Relaxed surfaces of Co5Pt4 (I4/mmm)

Miller indices refer to the conventional cell with roughly a = 7.9 Å, c = 3.8 Å. A slab's termination, or an adsorbate's site, needn't be the most stable one. Unless it was free, the lattice is the bulk crystal's, which may come from another functional.

A (110) slab (10 Co and 8 Pt atoms, net moment 23.6 μB), relaxed in r2SCAN:
18
Lattice="3.7938 0 0 1.8969 5.5575 0 0 0 23.3349" pbc="T T F"
Pt 3.794 1.786 7.085
Pt 1.897 3.772 7.085
Co 1.897 0 7.214
Co 1.897 1.797 8.845
Co 3.794 3.761 8.845
Co 0 0 8.871
Co 1.897 0 10.617
Pt 3.794 1.771 10.672
Pt 1.897 3.787 10.672
Co 0 0 12.718
Pt 1.897 1.771 12.663
Pt 3.794 3.787 12.663
Co 1.897 0 14.464
Co 3.794 1.797 14.49
Co 1.897 3.761 14.49
Co 0 0 16.121
Pt 1.897 1.786 16.249
Pt 3.794 3.772 16.249

A (301) slab (25 Co and 20 Pt atoms, net moment 57.4 μB), relaxed in r2SCAN:
45
Lattice="7.8595 0 0 3.9298 6.9158 0 0 0 23.0149" pbc="T T F"
Pt 7.86 3.094 7.146
Pt 1.393 0.683 7.175
Pt 6.466 0.683 7.175
Pt 3.93 5.243 7.16
Co 3.93 0.794 7.32
Co 2.677 2.966 7.335
Co 5.182 2.966 7.335
Co 6.509 5.318 7.271
Co 9.21 5.318 7.271
Co 2.687 1.525 9.28
Co 5.172 1.525 9.28
Co 3.93 3.78 9.273
Co 5.168 6.05 9.347
Co 10.551 6.05 9.347
Pt 7.86 6.154 9.277
Pt 7.86 1.426 9.448
Pt 6.452 3.783 9.395
Pt 9.267 3.783 9.395
Pt 3.93 2.375 11.387
Co 2.714 4.685 11.41
Co 5.146 4.685 11.41
Co 0 0 11.507
Pt 2.513 0 11.507
Pt 5.346 0 11.507
Co 6.643 2.231 11.605
Co 9.076 2.231 11.605
Pt 7.86 4.541 11.628
Pt 2.522 3.133 13.62
Pt 5.337 3.133 13.62
Pt 3.93 5.49 13.567
Pt 3.93 0.762 13.738
Co 1.239 0.866 13.668
Co 6.621 0.866 13.668
Co 7.86 3.136 13.741
Co 6.617 5.391 13.735
Co 9.102 5.391 13.735
Co 2.579 1.598 15.744
Co 5.28 1.598 15.744
Co 6.607 3.95 15.68
Co 9.112 3.95 15.68
Co 7.86 6.122 15.695
Pt 5.323 6.232 15.84
Pt 10.396 6.232 15.84
Pt 7.86 1.673 15.855
Pt 3.93 3.822 15.869

A (211) slab (40 Co and 32 Pt atoms, net moment 93.6 μB), relaxed in r2SCAN:
72
Lattice="7.9543 0 0 2.7142 11.4267 0 0 0 24.6849" pbc="T T F"
Co 5.367 10.915 7.468
Co 8.055 10.86 7.459
Co 10.42 10.896 7.538
Pt 1.232 1.518 8.019
Pt 4.009 1.515 7.973
Co 6.578 1.478 8.123
Pt 5.37 6.887 8.134
Pt 2.613 7.088 8.151
Co 8.026 7.102 8.25
Pt 6.707 9.216 8.737
Pt 5.368 3.761 8.76
Co 9.299 9.24 8.844
Pt 3.972 9.295 8.799
Pt 2.606 3.716 8.882
Co 7.99 3.61 8.952
Co 6.78 5.622 9.723
Co 8.038 11.421 9.711
Co 0.155 0.024 9.817
Co 2.585 0.033 9.809
Co 1.437 5.722 9.855
Co 3.887 5.722 9.891
Co 1.356 2.073 10.593
Pt 6.704 2.051 10.566
Pt 3.951 2.099 10.66
Co 2.701 7.701 10.695
Pt 8.044 7.704 10.685
Pt 5.293 7.764 10.73
Co 4.095 10.037 11.417
Pt 9.44 9.985 11.36
Co 2.723 4.325 11.483
Pt 5.322 4.323 11.521
Pt 8.071 4.302 11.453
Pt 6.684 9.999 11.484
Co 0.17 0.596 12.18
Co 2.756 0.625 12.317
Co 5.282 0.635 12.349
Co 1.504 6.308 12.336
Co 4.03 6.318 12.368
Co 6.616 6.347 12.504
Pt 1.464 2.621 13.164
Co 4.063 2.618 13.202
Pt 6.669 2.642 13.232
Pt 2.816 8.371 13.201
Co 5.404 8.333 13.268
Pt 8.014 8.385 13.325
Pt 2.834 4.844 14.025
Pt 4.206 10.606 13.955
Co 6.798 10.669 13.99
Pt 9.411 10.666 14
Co 5.429 4.87 14.092
Pt 8.036 4.892 14.119
Co 2.899 1.221 14.794
Co 5.349 1.221 14.83
Co 4.2 6.91 14.875
Co 6.63 6.919 14.868
Co 7.96 1.322 14.962
Co 9.416 6.949 14.974
Co 6.75 3.333 15.733
Pt 4.18 3.227 15.803
Co 8.155 9.13 15.841
Pt 1.418 3.182 15.925
Pt 5.528 9.075 15.886
Pt 2.793 9.154 15.948
Co 9.428 11.268 16.435
Pt 6.887 11.282 16.534
Pt 1.416 0.056 16.551
Co 8.162 5.465 16.562
Pt 2.777 5.428 16.711
Pt 5.554 5.425 16.666
Co 7.034 7.473 17.146
Co 4.133 7.455 17.217
Co 9.399 7.51 17.226

A (411) slab (35 Co and 28 Pt atoms, net moment 81.9 μB), relaxed in r2SCAN:
63
Lattice="7.9543 0 0 1.1687 8.6487 0 0 0 25.5301" pbc="T T F"
Pt 1.273 2.075 7.178
Pt 4.028 2.241 7.176
Co 6.628 2.074 7.317
Co 2.719 0.123 7.752
Co 5.336 0.078 7.815
Co 7.863 0.061 7.787
Pt 5.066 6.546 8.157
Pt 7.84 6.543 8.188
Co 2.447 6.474 8.312
Pt 6.445 4.228 8.666
Pt 1.261 4.261 8.735
Co 3.858 4.232 8.798
Co 5.328 2.018 9.327
Co 7.835 2.026 9.349
Co 2.704 2.154 9.387
Pt 2.439 8.497 9.854
Co 7.783 8.533 9.887
Pt 5.191 8.593 9.998
Co 1.164 6.197 10.518
Pt 3.778 6.185 10.533
Pt 6.509 6.254 10.594
Co 5.101 3.985 10.94
Co 2.447 4.104 11.022
Co 7.876 4.098 11.026
Pt 1.294 1.94 11.601
Co 3.871 1.923 11.578
Pt 6.474 1.854 11.555
Pt 9.021 8.205 12.234
Pt 3.817 8.273 12.345
Co 6.436 8.194 12.372
Co 2.361 6.035 12.681
Co 7.766 6.093 12.765
Co 5.216 6.151 12.849
Pt 3.761 3.913 13.185
Co 1.142 3.992 13.158
Pt 6.51 3.981 13.296
Pt 5.115 1.597 13.929
Co 2.538 1.614 13.953
Pt 7.889 1.683 13.975
Co 5.131 8.082 14.508
Co 7.656 8.088 14.504
Co 2.477 8.201 14.59
Pt 1.068 5.931 14.936
Pt 3.8 6.001 14.997
Co 6.413 5.989 15.012
Pt 2.386 3.593 15.532
Co 7.749 3.653 15.643
Pt 5.138 3.689 15.676
Co 3.705 1.383 16.143
Co 1.081 1.519 16.203
Co 6.528 1.512 16.181
Co 3.719 7.954 16.732
Pt 6.316 7.925 16.796
Pt 1.132 7.958 16.864
Co 5.13 5.711 17.218
Pt 7.691 5.643 17.342
Pt 2.511 5.64 17.373
Co 1.073 3.459 17.715
Co 6.5 3.476 17.743
Co 3.69 3.414 17.778
Co 7.735 1.463 18.213
Pt 2.38 1.296 18.354
Pt 5.136 1.462 18.352
